Relaxed surfaces of Hg2Ge2As3P (C2)

Miller indices refer to the conventional cell with roughly a = 12.8 Å, b = 6.0 Å, c = 6.0 Å, beta = 117.3°. A slab's termination, or an adsorbate's site, needn't be the most stable one. Unless it was free, the lattice is the bulk crystal's, which may come from another functional.

A (201) slab with H added as an adsorbate (18 As, 12 Ge, 1 H, 12 Hg and 6 P atoms, net moment 1 μB), relaxed in RPBE with the first 31 atoms held:
49
Lattice="6.0765 0 0 0 21.3613 0 0 0 23.9345" pbc="T T F"
P 3.876 3.09 6.377
As 1.927 9.512 6.524
As 4.688 20.347 6.674
As 2.44 4.844 7.092
Ge 0.777 11.739 7.09
As 5.162 16.006 7.215
Ge 3.362 0.999 7.296
Hg 0.095 3.67 7.445
Hg 0.044 8.063 7.384
Hg 3.481 18.073 7.533
As 4.622 11.611 8.081
Hg 3.533 14.215 8.125
As 1.242 1.102 8.392
Ge 3.159 9.661 8.718
Ge 0.078 20.302 8.712
P 4.396 7.612 9.085
P 1.358 18.293 9.085
Ge 3.122 5.601 9.488
Ge 0.084 16.281 9.488
As 4.655 3.675 9.963
As 1.616 14.356 9.963
Hg 3.045 1.57 10.42
Hg 0.007 12.25 10.42
As 1.732 10.149 10.717
As 4.771 20.83 10.717
Hg 0.007 8.048 11.015
Hg 3.045 18.729 11.015
As 1.616 5.942 11.472
As 4.655 16.623 11.472
Ge 0.084 4.017 11.947
Ge 3.122 14.698 11.947
P 1.33 1.976 12.309
P 4.45 12.671 12.363
Ge 0.109 21.299 12.722
Ge 3.103 10.663 12.754
As 4.463 8.618 13.089
Hg 0.484 16.717 13.303
As 1.577 19.356 13.359
Hg 3.29 6.12 13.667
Hg 0.472 12.899 13.949
Hg 3.057 1.558 14.016
As 2.159 14.993 14.225
As 5.457 4.755 14.332
Ge 3.798 19.258 14.365
P 0.881 6.561 14.819
As 4.948 0.136 14.906
Ge 0.005 8.884 14.901
As 1.748 10.716 14.87
H 0.95 6.295 16.222

A (201) slab with H added as an adsorbate (18 As, 12 Ge, 1 H, 12 Hg and 6 P atoms, net moment 1 μB), relaxed in RPBE with the first 31 atoms held:
49
Lattice="6.0765 0 0 0 21.3613 0 0 0 23.9345" pbc="T T F"
P 3.876 3.09 6.377
As 1.927 9.512 6.524
As 4.688 20.347 6.674
As 2.44 4.844 7.092
Ge 0.777 11.739 7.09
As 5.162 16.006 7.215
Ge 3.362 0.999 7.296
Hg 0.095 3.67 7.445
Hg 0.044 8.063 7.384
Hg 3.481 18.073 7.533
As 4.622 11.611 8.081
Hg 3.533 14.215 8.125
As 1.242 1.102 8.392
Ge 3.159 9.661 8.718
Ge 0.078 20.302 8.712
P 4.396 7.612 9.085
P 1.358 18.293 9.085
Ge 3.122 5.601 9.488
Ge 0.084 16.281 9.488
As 4.655 3.675 9.963
As 1.616 14.356 9.963
Hg 3.045 1.57 10.42
Hg 0.007 12.25 10.42
As 1.732 10.149 10.717
As 4.771 20.83 10.717
Hg 0.007 8.048 11.015
Hg 3.045 18.729 11.015
As 1.616 5.942 11.472
As 4.655 16.623 11.472
Ge 0.084 4.017 11.947
Ge 3.122 14.698 11.947
P 1.333 1.982 12.319
P 4.43 12.66 12.357
Ge 0.112 21.303 12.72
Ge 3.103 10.655 12.761
As 4.501 8.635 13.065
Hg 0.486 16.721 13.308
As 1.579 19.357 13.358
Hg 3.161 6.32 13.866
Hg 0.434 12.931 13.931
Hg 3.066 1.563 14.025
As 2.156 14.989 14.23
As 5.444 4.995 14.272
Ge 3.804 19.253 14.359
Ge 0.111 8.889 14.834
As 4.952 0.128 14.907
As 1.765 10.759 14.865
P 0.887 6.582 14.998
H 5.462 9.131 16.201

A (201) slab with H added as an adsorbate (18 As, 12 Ge, 1 H, 12 Hg and 6 P atoms, net moment 0.3 μB), relaxed in RPBE with the first 31 atoms held:
49
Lattice="6.0765 0 0 0 21.3613 0 0 0 23.9345" pbc="T T F"
P 3.876 3.09 6.377
As 1.927 9.512 6.524
As 4.688 20.347 6.674
As 2.44 4.844 7.092
Ge 0.777 11.739 7.09
As 5.162 16.006 7.215
Ge 3.362 0.999 7.296
Hg 0.095 3.67 7.445
Hg 0.044 8.063 7.384
Hg 3.481 18.073 7.533
As 4.622 11.611 8.081
Hg 3.533 14.215 8.125
As 1.242 1.102 8.392
Ge 3.159 9.661 8.718
Ge 0.078 20.302 8.712
P 4.396 7.612 9.085
P 1.358 18.293 9.085
Ge 3.122 5.601 9.488
Ge 0.084 16.281 9.488
As 4.655 3.675 9.963
As 1.616 14.356 9.963
Hg 3.045 1.57 10.42
Hg 0.007 12.25 10.42
As 1.732 10.149 10.717
As 4.771 20.83 10.717
Hg 0.007 8.048 11.015
Hg 3.045 18.729 11.015
As 1.616 5.942 11.472
As 4.655 16.623 11.472
Ge 0.084 4.017 11.947
Ge 3.122 14.698 11.947
P 1.354 2.003 12.312
P 4.437 12.691 12.39
Ge 3.136 10.693 12.708
Ge 0.121 21.351 12.767
As 4.289 8.531 13.041
As 1.779 19.491 13.322
Hg 5.566 17.981 13.718
As 1.672 15.261 13.911
Hg 3.102 1.621 14.013
Hg 3.137 5.962 13.963
Hg 0.515 12.858 13.975
Ge 0.327 8.627 14.147
As 5.478 4.788 14.341
As 1.693 10.621 14.782
H 2.784 14.89 14.914
As 5.035 0.306 14.988
P 0.844 6.539 15.056
Ge 3.65 19.486 15.061

A (201) slab with H added as an adsorbate (18 As, 12 Ge, 1 H, 12 Hg and 6 P atoms), relaxed in RPBE with the first 31 atoms held:
49
Lattice="6.0765 0 0 0 21.3613 0 0 0 23.9345" pbc="T T F"
P 3.876 3.09 6.377
As 1.927 9.512 6.524
As 4.688 20.347 6.674
As 2.44 4.844 7.092
Ge 0.777 11.739 7.09
As 5.162 16.006 7.215
Ge 3.362 0.999 7.296
Hg 0.095 3.67 7.445
Hg 0.044 8.063 7.384
Hg 3.481 18.073 7.533
As 4.622 11.611 8.081
Hg 3.533 14.215 8.125
As 1.242 1.102 8.392
Ge 3.159 9.661 8.718
Ge 0.078 20.302 8.712
P 4.396 7.612 9.085
P 1.358 18.293 9.085
Ge 3.122 5.601 9.488
Ge 0.084 16.281 9.488
As 4.655 3.675 9.963
As 1.616 14.356 9.963
Hg 3.045 1.57 10.42
Hg 0.007 12.25 10.42
As 1.732 10.149 10.717
As 4.771 20.83 10.717
Hg 0.007 8.048 11.015
Hg 3.045 18.729 11.015
As 1.616 5.942 11.472
As 4.655 16.623 11.472
Ge 0.084 4.017 11.947
Ge 3.122 14.698 11.947
P 4.458 12.684 12.37
P 1.52 2.126 12.456
Ge 0.127 0.197 12.638
Ge 3.143 10.685 12.71
As 4.273 8.504 13.045
Hg 0.552 16.93 13.28
As 1.52 19.527 13.299
Hg 0.5 12.95 13.935
Hg 3.114 5.916 14.057
Ge 0.336 8.628 14.104
As 2.117 15.052 14.198
As 5.465 4.775 14.322
Ge 3.721 19.511 14.305
As 4.477 0.582 14.425
As 1.67 10.637 14.745
P 0.82 6.537 15.037
H 5.538 0.182 15.477
Hg 1.87 0.643 18.854

A (201) slab (18 As, 12 Ge, 12 Hg and 6 P atoms), relaxed in RPBE with the first 31 atoms held:
48
Lattice="6.0765 0 0 0 21.3613 0 0 0 23.9345" pbc="T T F"
P 3.876 3.09 6.377
As 1.927 9.512 6.524
As 4.688 20.347 6.674
As 2.44 4.844 7.092
Ge 0.777 11.739 7.09
As 5.162 16.006 7.215
Ge 3.362 0.999 7.296
Hg 0.095 3.67 7.445
Hg 0.044 8.063 7.384
Hg 3.481 18.073 7.533
As 4.622 11.611 8.081
Hg 3.533 14.215 8.125
As 1.242 1.102 8.392
Ge 3.159 9.661 8.718
Ge 0.078 20.302 8.712
P 4.396 7.612 9.085
P 1.358 18.293 9.085
Ge 3.122 5.601 9.488
Ge 0.084 16.281 9.488
As 4.655 3.675 9.963
As 1.616 14.356 9.963
Hg 3.045 1.57 10.42
Hg 0.007 12.25 10.42
As 1.732 10.149 10.717
As 4.771 20.83 10.717
Hg 0.007 8.048 11.015
Hg 3.045 18.729 11.015
As 1.616 5.942 11.472
As 4.655 16.623 11.472
Ge 0.084 4.017 11.947
Ge 3.122 14.698 11.947
P 1.33 1.979 12.307
P 4.454 12.683 12.365
Ge 3.144 10.682 12.71
Ge 0.103 21.302 12.723
As 4.287 8.513 13.046
Hg 0.489 16.741 13.309
As 1.576 19.359 13.358
Hg 0.494 12.904 13.934
Hg 3.055 1.552 14.015
Hg 3.127 5.951 14.008
Ge 0.335 8.611 14.129
As 2.15 14.989 14.23
As 5.471 4.772 14.345
Ge 3.799 19.248 14.359
As 1.677 10.615 14.756
As 4.942 0.123 14.905
P 0.836 6.524 15.057

A (110) slab (18 As, 12 Ge, 12 Hg and 6 P atoms), relaxed in r2SCAN+rVV10 with the first 22 atoms held:
48
Lattice="6.956 0 0 -2.1127 10.6845 0 0 0 29.8115" pbc="T T F"
Hg -0.303 5.13 11.6
Hg 2.118 10.472 11.6
As 6.702 0.304 12.294
As 2.168 5.646 12.294
Hg 3.208 3.28 12.85
Hg -1.327 8.623 12.85
As 5.641 3.883 13.707
As 1.107 9.225 13.707
Ge -0.241 1.754 14.256
Ge 2.181 7.096 14.256
As 2.063 2.163 14.923
As 4.485 7.505 14.923
Ge 3.292 0.15 15.549
Ge 5.713 5.492 15.549
P 5.53 0.713 16
P 0.995 6.056 16
Hg 2.202 3.994 16.824
Hg 4.624 9.336 16.824
As 4.673 4.511 17.518
As 0.139 9.853 17.518
Hg 5.713 2.145 18.074
Hg 1.179 7.487 18.074
As 5.495 6.405 7.234
Hg 0.721 4.994 8.026
As -1.121 10.467 8.315
As 3.562 5.09 8.379
Hg 3.425 9.757 8.497
Ge 4.331 2.573 8.692
Ge -0.674 8.071 8.939
As -0.374 3.221 9.696
As 1.68 8.445 9.744
Ge 0.95 1.278 10.34
Ge 3.22 6.581 10.327
P 3.164 1.926 10.733
P 5.375 7.206 10.878
As 3.589 8.167 18.8
As 1.234 2.804 19.014
Ge 4.632 6.082 19.371
Ge 2.192 0.598 19.536
As -0.046 6.247 20.081
As 4.599 0.84 20.232
Ge 3.883 9.344 20.885
Ge 0.944 4.206 21.104
P 3.163 5.447 21.15
Hg 4.266 3.163 21.362
P -0.944 10.272 21.427
Hg 0.629 8.326 21.609
As 3.02 7.52 22.46

A (201) slab (24 As, 16 Ge, 16 Hg and 8 P atoms), relaxed in r2SCAN+rVV10:
64
Lattice="5.9039 0 0 0 20.7621 0 0 0 26.8094" pbc="T T F"
P 3.693 2.999 7.578
As 1.661 8.959 7.746
As 4.523 19.862 7.948
Ge 0.643 11.233 8.197
As 2.316 4.748 8.304
As 4.959 15.589 8.274
Ge 3.17 1.002 8.551
Hg 0.04 3.565 8.551
Hg 3.338 17.606 8.72
Hg 5.813 7.566 8.817
As 4.269 11.187 9.015
Hg 3.347 13.897 9.268
As 1.161 1.184 9.727
Ge 2.955 9.246 9.8
Ge 5.897 19.841 9.975
P 1.304 17.909 10.203
P 4.095 7.292 10.488
Ge 0.018 15.953 10.479
Ge 2.982 5.198 10.66
As 1.428 13.974 10.99
As 4.662 3.514 11.125
Hg 5.715 11.846 11.147
Hg 2.97 1.576 11.712
As 1.591 9.916 11.704
As 4.556 20.223 11.982
Hg 0.037 7.866 12.23
Hg 2.774 18.257 12.224
As 4.42 16.201 12.423
As 1.509 5.727 12.546
Ge 2.976 14.287 12.89
Ge 0.019 3.894 13.149
P 4.283 12.319 13.199
P 1.331 1.984 13.611
Ge 2.971 10.409 13.66
Ge 0.024 0.016 13.92
As 4.461 8.576 14.263
As 1.468 18.864 14.387
Hg 2.988 6.437 14.579
Hg 5.726 16.808 14.586
As 1.604 14.842 14.827
As 4.543 4.387 15.105
Hg 0.018 12.727 15.097
Hg 2.764 2.457 15.662
As 1.71 10.788 15.684
As 4.38 0.329 15.819
Ge 0.03 9.105 16.15
P 1.143 7.011 16.322
Ge 2.97 19.112 16.331
P 4.256 17.156 16.607
Ge 2.945 15.224 16.834
Ge 0.003 5.056 17.009
As 4.113 13.119 17.083
Hg 0.395 0.406 17.541
As 1.318 3.116 17.794
Hg 2.861 6.737 17.992
Hg 0.386 17.459 18.09
Hg 2.992 10.738 18.259
Ge 0.218 13.301 18.258
As 5.267 9.555 18.505
As 2.007 19.476 18.536
Ge 3.595 3.07 18.613
As 1.571 15.203 18.862
As 4.613 5.344 19.064
P 0.741 11.304 19.232

A (110) slab (9 As, 6 Ge, 6 Hg and 3 P atoms), relaxed in r2SCAN+rVV10 with the first 10 atoms held:
24
Lattice="5.8655 0 0 -2.8719 6.3355 0 0 0 28.9542" pbc="T T F"
Hg 1.553 1.567 11.437
As 0 3.535 12.294
Ge 1.496 5.392 12.842
As 3.044 0.986 13.509
Ge 4.37 2.936 14.135
P 2.933 4.742 14.586
Hg 1.319 0.356 15.41
As -0.172 2.394 16.104
Hg 1.553 4.318 16.66
As 0 6.286 17.518
As 0.218 0.578 7.28
As 0.085 4.635 7.975
Ge 1.158 2.484 8.29
Ge 4.341 0.133 8.869
P 3.075 2.053 9.465
Hg -1.426 4.102 10.05
As 2.797 5.981 10.882
Ge 4.385 1.788 18.05
As 3.078 3.741 18.77
Ge -1.419 5.677 19.412
P 0.059 1.235 19.794
Hg 1.104 3.519 20.435
Hg 4.165 0.3 21.158
As -0.593 5.094 21.669

A (001) slab (18 As, 12 Ge, 12 Hg and 6 P atoms), relaxed in r2SCAN+rVV10 with the first 22 atoms held:
48
Lattice="6.956 0 0 -1.9451 10.6917 0 0 0 29.8009" pbc="T T F"
Hg 3.202 5.012 11.519
Hg -1.249 10.358 11.519
As 4.213 2.688 12.29
As -0.237 8.033 12.29
Hg -0.309 3.397 13.061
Hg 2.196 8.743 13.061
As 0.835 1.134 13.713
As 3.34 6.48 13.713
Ge 3.139 1.699 14.254
Ge 5.645 7.045 14.254
P -0.126 5.12 14.9
P 2.379 10.466 14.9
Ge 6.562 0.095 15.547
Ge 2.112 5.441 15.547
As 3.152 3.308 16.088
As -1.298 8.654 16.088
Hg 5.623 3.877 16.74
Hg 1.173 9.223 16.74
As 6.635 1.553 17.511
As 2.184 6.898 17.511
Hg 2.112 2.262 18.281
Hg 4.618 7.608 18.281
As 3.956 10.21 7.292
Hg -0.588 9.662 8.216
As 0.888 7.525 8.268
Hg 4.653 4.178 8.42
As 5.716 1.77 8.57
Ge 1.107 2.951 8.736
Ge 3.097 8.451 8.924
P 4.414 6.394 9.584
P 1.984 0.96 9.736
Ge -0.23 6.588 10.275
Ge 4.181 1.115 10.423
As 0.679 4.37 10.788
As 3.257 9.709 10.974
As 1.384 10.682 18.819
As 5.607 5.259 19.008
Ge 5.556 0.626 19.474
Ge 0.95 5.922 19.462
P 2.178 4.032 20.123
P 5.034 9.5 20.1
Ge 0.383 9.788 20.813
Ge 4.343 4.572 21.111
Hg 3.306 8.236 21.252
As 5.141 2.088 21.427
As 0.933 7.43 21.483
Hg 1.085 2.288 21.702
As 3.153 0.771 22.527

A (310) slab (24 As, 16 Ge, 16 Hg and 8 P atoms), relaxed in r2SCAN+rVV10 with the first 24 atoms held:
64
Lattice="5.8655 0 0 0.1217 20.9618 0 0 0 26.7708" pbc="T T F"
Hg 4.547 4.781 11.299
Hg 1.675 15.262 11.299
As 2.822 2.836 11.776
As 5.815 13.317 11.776
Hg 4.312 0.723 12.19
Hg 1.44 11.204 12.19
P 0.061 9.103 12.447
P 3.054 19.584 12.447
Ge 1.498 7.313 12.956
Ge 4.492 17.794 12.956
As 0.172 5.31 13.385
As 3.166 15.791 13.385
Ge 1.496 3.305 13.769
Ge 4.489 13.786 13.769
As 5.866 1.422 14.219
As 2.994 11.902 14.219
Hg 4.547 9.769 14.457
Hg 1.675 20.25 14.457
As 2.822 7.824 14.933
As 5.815 18.305 14.933
Hg 4.312 5.712 15.347
Hg 1.44 16.193 15.347
P 2.933 3.611 15.605
P 5.926 14.091 15.605
As 3.783 6.391 7.348
As 5.718 12.671 7.727
As 2.936 2.344 7.805
Ge 4.304 4.27 8.346
As 5.274 8.136 8.261
Ge 1.003 14.854 8.288
As 2.544 18.892 8.324
Hg 3.958 0.007 8.583
Hg 1.552 6.794 8.681
Hg 1.536 11.095 8.666
P 3.105 14.665 9.226
Hg 4.109 17.126 9.308
P 0.398 4.399 9.43
Ge 1.498 2.383 9.79
Ge 4.452 12.822 9.814
As 0.155 0.381 10.176
As 3.317 10.712 10.383
Ge 1.652 19.339 10.539
Ge 4.555 8.578 10.584
As 2.903 6.878 11.047
As 0.152 17.435 11.062
Ge 4.38 1.776 16.17
Ge 1.618 12.476 16.174
As 0.325 10.373 16.406
As 3.114 20.75 16.604
Ge 1.443 8.249 16.908
Ge 4.486 18.757 16.913
As 3.324 16.663 17.214
Hg 1.16 3.71 17.327
As 0.053 6.305 17.484
Hg 4.532 14.19 17.794
Hg 4.347 9.887 18.021
Hg 0.813 0.024 18.17
As 5.283 2.217 18.397
Ge 3.698 6.234 18.412
Ge 1.301 16.824 18.365
As 2.352 12.996 18.465
P 5.875 18.702 18.811
P 2.701 8.371 18.872
As 0.783 14.693 19.342

A (100) slab (18 As, 12 Ge, 12 Hg and 6 P atoms), relaxed in r2SCAN+rVV10:
48
Lattice="5.9039 0 0 0 11.731 0 0 0 30.9936" pbc="T T F"
As 4.968 11.023 6.943
As 1.111 9.567 6.967
Ge 3.019 10.306 8.478
Hg 5.167 1.228 8.559
Hg 0.3 7.861 8.727
Ge 2.243 3.741 8.84
As 1.869 5.994 9.688
As 1.769 0.257 9.786
P 4.233 8.881 9.937
P 4.227 3.025 9.998
Hg 0.211 4.411 11.077
Hg 0.142 10.379 11.096
Ge 3.112 7.384 11.308
Ge 3.123 1.477 11.401
As 4.617 5.991 12.635
As 1.57 8.707 12.65
As 1.588 2.821 12.721
As 4.587 0.111 12.76
Hg 3.02 4.527 14.118
Ge 0.127 7.369 14.089
Ge 0.137 1.481 14.15
Hg 2.95 10.346 14.159
P 1.401 0.052 15.537
As 4.683 2.994 15.497
P 1.401 5.935 15.457
As 4.684 8.859 15.497
Ge 0.137 4.506 16.843
Hg 2.95 7.372 16.835
Hg 3.02 1.46 16.876
Ge 0.127 10.349 16.904
As 4.587 5.877 18.233
As 1.588 3.167 18.272
As 1.57 9.011 18.344
As 4.617 11.727 18.359
Ge 3.123 4.51 19.593
Ge 3.112 10.335 19.686
Hg 0.211 1.576 19.917
Hg 0.142 7.339 19.898
P 4.227 2.962 20.996
P 4.233 8.837 21.057
As 1.769 5.731 21.207
As 1.869 11.725 21.305
Ge 2.243 2.246 22.153
Hg 0.3 9.857 22.267
Hg 5.167 4.759 22.435
Ge 3.019 7.412 22.515
As 1.111 8.152 24.027
As 4.968 6.696 24.05

A (40-1) slab (24 As, 16 Ge, 16 Hg and 8 P atoms), relaxed in r2SCAN+rVV10:
64
Lattice="5.9039 0 0 0 20.9674 0 0 0 26.6853" pbc="T T F"
As 2.396 20.33 7.486
As 4.359 14.331 7.703
As 1.491 3.355 7.927
Ge 5.425 12.084 8.139
P 1.035 7.825 8.37
P 3.78 18.677 8.396
Ge 2.894 1.487 8.549
Hg 2.414 5.734 8.539
Hg 0.097 19.744 8.579
Hg 0.16 15.815 8.741
As 1.781 12.107 9.014
Hg 2.717 9.301 9.325
As 4.922 1.3 9.679
Ge 3.069 14.079 9.762
Ge 0.131 3.43 9.966
As 4.641 5.43 10.067
Ge 0.132 7.416 10.482
As 1.899 16.119 10.515
Ge 3.095 18.294 10.613
As 4.624 9.383 11.012
Hg 0.162 11.652 11.059
As 1.383 19.939 11.1
Hg 2.967 1.042 11.537
P 4.361 13.475 11.637
P 1.423 3.06 11.89
Hg 3.112 4.942 12.136
Hg 5.803 15.429 12.252
As 1.61 7.11 12.429
As 4.533 17.718 12.509
Ge 3.074 9.012 12.892
Ge 0.128 19.554 13.126
As 1.68 11.055 13.151
As 4.632 0.57 13.534
Ge 3.08 13.038 13.559
Ge 0.123 2.613 13.793
As 1.582 14.875 14.177
As 4.562 4.515 14.257
Hg 2.851 17.164 14.433
Hg 0.161 6.683 14.55
P 4.375 8.565 14.795
P 1.409 19.117 15.049
Hg 0.015 10.583 15.148
As 4.335 12.654 15.586
Hg 3.114 20.94 15.626
As 1.672 2.242 15.673
Ge 0.143 14.298 16.072
Ge 3.084 4.209 16.203
As 4.851 16.473 16.171
As 1.689 6.195 16.618
Ge 3.083 8.194 16.72
Ge 0.117 18.514 16.924
As 1.97 10.325 17.007
Hg 5.669 2.324 17.36
As 4.733 20.485 17.671
Hg 3.112 16.777 17.945
Hg 5.366 5.891 18.147
Ge 5.846 10.138 18.136
Hg 3.049 12.849 18.106
P 3.987 3.8 18.315
P 0.828 13.916 18.289
Ge 2.473 20.508 18.546
As 4.443 8.27 18.758
As 1.407 18.262 18.982
As 5.348 12.263 19.199

A (10-1) slab (24 As, 16 Ge, 16 Hg and 8 P atoms), relaxed in r2SCAN+rVV10 with the first 24 atoms held:
64
Lattice="11.2121 0 0 0 11.8077 0 0 0 25.8703" pbc="T T F"
Hg 9.824 5.897 11.367
Hg 9.824 11.801 11.367
Ge 1.34 2.871 11.455
Ge 4.17 5.823 11.483
Ge 1.34 8.775 11.455
Ge 4.17 11.727 11.483
Hg 6.899 2.945 11.57
Hg 6.899 8.849 11.57
As 2.723 1.382 12.793
As 2.723 7.285 12.793
As 11.148 4.221 12.935
P 5.542 4.583 12.935
As 11.148 10.125 12.935
P 5.542 10.486 12.935
As 8.362 1.382 13.077
As 8.362 7.285 13.077
Hg 4.186 2.945 14.3
Hg 4.186 8.849 14.3
Ge 9.745 2.871 14.416
Ge 6.914 5.823 14.387
Ge 9.745 8.775 14.416
Ge 6.914 11.727 14.387
Hg 1.261 5.897 14.503
Hg 1.261 11.801 14.503
As 10.459 10.908 6.928
As 7.881 7.849 7.146
P 6.386 9.716 7.066
As 8.801 0.949 7.204
Hg 5.518 3.755 8.235
Ge 10.097 2.99 8.267
Ge 9.658 9.081 8.455
Hg 4.58 9.254 8.644
Ge 7.14 11.519 8.561
Ge 7.084 5.945 8.713
Hg 0.877 11.604 8.808
Hg 1.392 5.924 9.41
As 5.544 1.229 9.792
As 8.492 4.267 9.807
P 11.051 7.717 9.91
As 5.502 7.161 10.042
P 11.099 1.757 10.058
As 3.004 4.115 10.076
As 8.389 10.216 10.098
As 2.734 10.291 10.093
As 5.582 1.257 15.828
As 2.696 4.312 15.772
As 8.351 4.387 15.777
P 11.198 7.661 15.812
As 8.081 10.019 15.794
P 0.034 1.814 15.96
As 5.541 7.133 16.078
As 2.593 10.171 16.064
Hg 9.693 0.02 16.46
Hg 10.207 5.7 17.063
Ge 4.001 0.041 17.158
Hg 6.505 3.35 17.227
Ge 3.945 5.615 17.31
Ge 1.427 3.177 17.415
Ge 0.988 8.894 17.603
Hg 5.567 9.659 17.635
As 3.204 1.945 18.724
As 2.283 6.853 18.666
P 4.699 3.812 18.805
As 0.626 5.004 18.942

A (111) slab (24 As, 16 Ge, 16 Hg and 8 P atoms), relaxed in r2SCAN+rVV10 with the first 32 atoms held:
64
Lattice="8.3222 0 0 0.14 13.9113 0 0 0 25.2526" pbc="T T F"
Hg 7.238 3.759 10.423
Hg 7.308 10.715 10.423
Hg 1.106 0.292 10.611
Ge 5.132 0.273 10.559
Ge 3.107 3.717 10.559
Hg 1.176 7.248 10.611
Ge 5.202 7.229 10.559
Ge 3.177 10.673 10.559
P 3.24 1.478 11.264
As 5.079 4.926 11.335
P 3.31 8.433 11.264
As 5.149 11.881 11.335
As 7.145 1.327 11.469
As 1.117 4.777 11.476
As 7.215 8.283 11.469
As 1.187 11.733 11.476
Hg 3.05 1.296 13.777
Hg 3.12 8.252 13.777
Ge 7.241 1.254 13.913
Ge 1.014 4.765 13.913
Ge 7.311 8.209 13.913
Ge 1.084 11.721 13.913
Hg 5.31 4.785 13.965
Hg 5.38 11.74 13.965
P 7.444 5.97 14.617
P 7.514 12.925 14.617
As 0.89 2.462 14.689
As 0.96 9.418 14.689
As 5.251 2.314 14.829
As 3.026 5.819 14.822
As 5.321 9.269 14.829
As 3.096 12.775 14.822
Ge 0.999 2.886 6.894
Ge 1.069 9.841 6.894
Ge 7.244 6.277 6.954
Ge 7.314 13.233 6.954
Hg 5.472 2.869 7.738
Hg 5.542 9.825 7.738
Hg 2.839 6.326 7.761
Hg 2.909 13.282 7.761
P 7.571 4.148 7.911
P 7.641 11.104 7.911
As 0.621 0.702 7.981
As 0.691 7.658 7.981
As 5.212 0.3 8.102
As 3.003 3.754 8.109
As 5.282 7.256 8.102
As 3.073 10.709 8.109
As 0.03 2.995 17.005
As 0.1 9.951 17.005
Ge 5.906 2.187 17.126
Hg 8.097 5.927 17.133
Ge 5.976 9.142 17.126
Hg 8.167 12.883 17.133
Ge 3.722 5.592 17.256
Ge 3.792 12.548 17.256
As 5.722 6.867 18.032
As 5.792 13.823 18.032
Hg 2.492 1.84 18.053
Hg 2.562 8.796 18.053
P 4.311 3.534 18.251
P 4.381 10.489 18.251
As 1.857 6.388 18.613
As 1.927 13.343 18.613

A (111) slab (24 As, 16 Ge, 16 Hg and 8 P atoms), relaxed in r2SCAN+rVV10 with the first 32 atoms held:
64
Lattice="8.3222 0 0 0.14 13.9113 0 0 0 25.2526" pbc="T T F"
Hg 7.238 3.759 10.423
Hg 7.308 10.715 10.423
Hg 1.106 0.292 10.611
Ge 5.132 0.273 10.559
Ge 3.107 3.717 10.559
Hg 1.176 7.248 10.611
Ge 5.202 7.229 10.559
Ge 3.177 10.673 10.559
P 3.24 1.478 11.264
As 5.079 4.926 11.335
P 3.31 8.433 11.264
As 5.149 11.881 11.335
As 7.145 1.327 11.469
As 1.117 4.777 11.476
As 7.215 8.283 11.469
As 1.187 11.733 11.476
Hg 3.05 1.296 13.777
Hg 3.12 8.252 13.777
Ge 7.241 1.254 13.913
Ge 1.014 4.765 13.913
Ge 7.311 8.209 13.913
Ge 1.084 11.721 13.913
Hg 5.31 4.785 13.965
Hg 5.38 11.74 13.965
P 7.444 5.97 14.617
P 7.514 12.925 14.617
As 0.89 2.462 14.689
As 0.96 9.418 14.689
As 5.251 2.314 14.829
As 3.026 5.819 14.822
As 5.321 9.269 14.829
As 3.096 12.775 14.822
Ge 7.229 6.252 6.876
Ge 7.299 13.208 6.876
Ge 0.97 2.854 6.963
Ge 1.04 9.81 6.963
Hg 5.445 2.859 7.73
Hg 5.515 9.814 7.73
Hg 2.862 6.349 7.762
Hg 2.932 13.304 7.762
P 7.54 4.14 7.916
P 7.61 11.096 7.916
As 0.599 0.651 7.982
As 0.669 7.607 7.982
As 5.227 0.29 8.104
As 2.986 3.761 8.108
As 5.297 7.246 8.104
As 3.056 10.717 8.108
As 8.345 2.995 17.006
As 8.415 9.951 17.006
Ge 5.9 2.183 17.13
Hg 8.079 5.929 17.134
Ge 5.97 9.138 17.13
Hg 8.149 12.884 17.134
Ge 3.718 5.604 17.26
Ge 3.788 12.559 17.26
Hg 2.482 1.857 18.053
As 5.717 6.866 18.054
Hg 2.552 8.813 18.053
As 5.787 13.822 18.054
P 4.31 3.54 18.253
P 4.38 10.496 18.253
As 1.844 6.4 18.603
As 1.914 13.356 18.603

A (11-1) slab (9 As, 6 Ge, 6 Hg and 3 P atoms), relaxed in r2SCAN+rVV10 with the first 8 atoms held:
24
Lattice="6.956 0 0 -2.0289 6.707 0 0 0 24.8185" pbc="T T F"
P 1.819 2.597 11.231
Hg 1.636 0.083 11.417
Ge 4.057 3.301 11.387
As 4.129 5.745 11.485
As 5.097 2.383 13.386
Hg 0.612 3.248 13.353
Ge 3.055 6.653 13.488
As 0.751 5.877 13.588
P 4.241 6.027 6.782
As 1.422 2.435 7.199
Hg 3.737 3.696 7.532
Ge 1.214 0.047 7.716
Hg 3.298 6.673 9.103
As 0.768 5.779 9.217
Ge 0.63 3.333 9.33
As 5.269 2.582 9.409
P 4.241 5.947 15.383
As 1.724 2.423 15.627
Ge -0.485 6.68 15.555
Hg 4.245 3.416 15.74
Ge 0.135 3.422 17.117
Hg 4.764 0.242 17.184
As 0.373 5.787 17.656
As 5.147 2.627 18.144

A (101) slab (18 As, 12 Ge, 12 Hg and 6 P atoms), relaxed in r2SCAN+rVV10:
48
Lattice="5.9039 0 0 0 16.1391 0 0 0 24.5547" pbc="T T F"
As 1.634 16.007 6.676
As 1.876 4.407 6.899
P 1.256 12.279 7.023
As 1.648 8.524 7.206
Hg 0.628 2.19 7.392
Hg 0.263 6.255 7.718
Ge 0.4 14.316 7.684
Ge 0.309 10.378 7.869
Hg 2.995 12.434 8.914
Hg 2.672 0.441 9.107
As 4.433 2.419 9.137
Ge 2.912 4.371 9.078
P 4.192 6.348 9.243
Ge 2.929 8.306 9.275
As 4.518 14.534 9.274
As 4.391 10.283 9.358
As 1.472 4.265 11.091
P 1.198 0.364 11.188
Ge 5.836 2.362 11.175
Hg 5.759 6.334 11.241
As 1.512 12.622 11.23
As 1.573 8.391 11.324
Ge 5.866 14.499 11.336
Hg 0.028 10.506 11.601
Hg 2.98 0.411 12.954
As 4.525 2.526 13.231
Ge 2.914 12.557 13.219
Hg 2.807 4.583 13.314
As 4.463 14.434 13.325
Ge 2.884 8.555 13.38
P 4.15 10.553 13.367
As 4.424 6.652 13.464
As 1.439 0.634 15.196
Ge 5.881 2.611 15.28
P 1.241 4.569 15.311
As 1.566 12.522 15.281
As 1.481 8.497 15.417
Hg 5.624 10.476 15.448
Ge 5.864 6.546 15.477
Hg 0.043 14.622 15.641
Ge 3.261 0.539 16.685
Hg 3.214 4.662 16.837
Ge 3.352 12.74 16.871
Hg 3.58 8.727 17.163
As 4.6 2.393 17.349
P 4.208 14.777 17.532
As 4.828 6.51 17.656
As 4.586 11.049 17.879
